Relaxed surfaces of MgHfO4H2 (P21/c)

Miller indices refer to the conventional cell with roughly a = 6.4 Å, b = 4.5 Å, c = 6.0 Å, beta = 122.0°. A slab's termination, or an adsorbate's site, needn't be the most stable one. Unless it was free, the lattice is the bulk crystal's, which may come from another functional.

A (001) slab (12 H, 6 Hf, 6 Mg and 24 O atoms), relaxed in r2SCAN+rVV10:
48
Lattice="4.5313 0 0 0 6.2643 0 0 0 29.2666" pbc="T T F"
H 1.216 1.637 6.472
O 0.564 1.624 7.175
O 1.087 4.72 7.467
H 2.017 4.764 7.789
Mg 0.031 0.021 8.328
Hf 0.082 3.205 8.5
O 3.39 4.701 8.893
O 3.458 1.617 9.118
O 1.15 0.038 10.065
O 1.218 3.156 10.087
H 0.334 6.263 10.645
Mg 2.402 4.745 10.706
Hf 2.395 1.568 10.837
H 4.416 3.223 11.087
O 3.534 0.037 11.598
O 3.557 3.205 11.583
O 1.253 1.602 12.586
O 1.309 4.735 12.583
H 2.149 4.705 13.118
Hf 0.119 0.049 13.371
Mg 0.108 3.189 13.373
H 2.591 1.663 13.552
O 3.427 1.639 14.102
O 3.487 4.774 14.154
O 1.221 0.052 15.112
O 1.161 3.186 15.164
H 0.325 3.162 15.715
Mg 2.373 1.637 15.893
Hf 2.385 4.776 15.895
H 4.414 0.12 16.149
O 3.575 0.091 16.683
O 3.519 3.223 16.68
O 1.292 1.621 17.683
O 1.269 4.788 17.669
H 2.151 1.602 18.18
Hf 0.129 3.257 18.43
Mg 0.136 0.08 18.561
H 2.599 4.827 18.622
O 3.484 1.669 19.179
O 3.416 4.787 19.202
O 1.192 3.208 20.149
O 1.124 0.125 20.373
Hf 2.347 1.62 20.766
Mg 2.297 4.805 20.939
H 4.283 0.061 21.477
O 3.353 0.105 21.799
O 2.83 3.201 22.092
H 3.481 3.188 22.795

A (100) slab (8 H, 4 Hf, 4 Mg and 16 O atoms), relaxed in r2SCAN+rVV10 with the first 12 atoms held:
32
Lattice="4.5313 0 0 0 5.9403 0 0 0 25.1504" pbc="T T F"
Mg 0 0 11.091
Mg 2.266 2.97 11.091
O 1.209 1.433 12.023
O 1.057 4.403 12.023
H 2.043 0.949 12.295
H 0.223 3.919 12.295
O 3.373 0.152 12.856
O 3.424 3.123 12.856
Hf 0 1.625 13.769
Hf 2.266 4.595 13.769
O 1.108 0.127 14.682
O 1.158 3.097 14.682
O 3.213 2.907 7.562
O 3.584 5.878 7.562
Hf 2.539 1.317 8.48
Hf 4.257 4.287 8.48
O 1.049 2.714 9.32
O 1.217 5.684 9.32
H 0.271 2.199 9.725
H 1.994 5.169 9.725
O 3.477 1.502 10.146
O 3.32 4.472 10.146
H 2.556 2.313 15.314
H 4.241 5.283 15.314
O 3.366 1.802 15.572
O 3.431 4.772 15.572
Mg 2.073 0.296 16.437
Mg 0.192 3.266 16.437
O 1.135 1.778 17.4
O 1.13 4.748 17.4
H 0.654 1.331 18.1
H 1.612 4.301 18.1

A (011) slab (16 H, 8 Hf, 8 Mg and 32 O atoms), relaxed in r2SCAN+rVV10:
64
Lattice="6.2643 0 0 -3.0813 6.8063 0 0 0 28.4404" pbc="T T F"
H -0.156 6.652 6.82
H -1.949 4.778 7.8
O 3.28 6.492 7.806
O 0.027 6.713 7.757
O -1.603 4.231 8.536
O 1.65 4.261 8.757
Hf 1.737 6.385 8.869
Mg -1.482 6.498 9.108
Mg 0.011 3.049 9.176
O 4.71 1.693 9.393
Hf 3.141 3.023 9.379
O 1.532 1.693 9.573
O 0.047 6.218 10.491
O 3.19 6.214 10.529
H 1.472 1.52 10.566
H 3.189 5.274 10.808
H 0.014 4.662 10.878
H 4.803 1.464 11.094
O 0.008 3.682 11.142
O 3.17 3.59 11.216
O 4.738 1.364 12.086
O 1.595 1.373 12.175
Hf 0.063 6.786 12.407
Mg 0.005 0.002 12.509
Mg -1.531 3.401 12.575
Hf 1.54 3.403 12.615
O 1.597 5.448 12.867
O -1.528 5.455 12.933
O 3.18 3.147 13.941
H -1.534 5.318 13.922
O 0.034 3.207 13.951
H 3.208 2.169 14.172
H -0.025 1.621 14.268
O 0.003 0.643 14.499
O 3.149 0.583 14.49
H 1.636 5.278 14.518
O 1.629 5.141 15.508
O -1.495 5.148 15.573
Hf 1.643 0.386 15.825
Mg 4.714 0.389 15.865
Mg 3.178 3.788 15.931
Hf 0.039 3.81 16.033
O 1.588 2.417 16.265
O 4.709 2.426 16.354
O 0.013 0.199 17.225
O 3.175 0.108 17.298
H 4.645 2.325 17.346
H 3.177 5.322 17.633
H 0.088 5.933 17.563
H 1.711 2.269 17.875
O 0.054 4.378 17.949
O 3.176 4.381 17.912
O 1.65 2.097 18.868
O 4.737 2.097 19.047
Hf 0.042 0.766 19.062
Mg 3.171 0.74 19.264
Mg 1.584 4.098 19.332
Hf -1.635 4.211 19.571
O -1.549 6.335 19.683
O 1.705 6.365 19.905
O 3.085 4.104 20.635
H 2.051 5.818 20.64
O 0.075 3.883 20.683
H 0.258 3.943 21.62
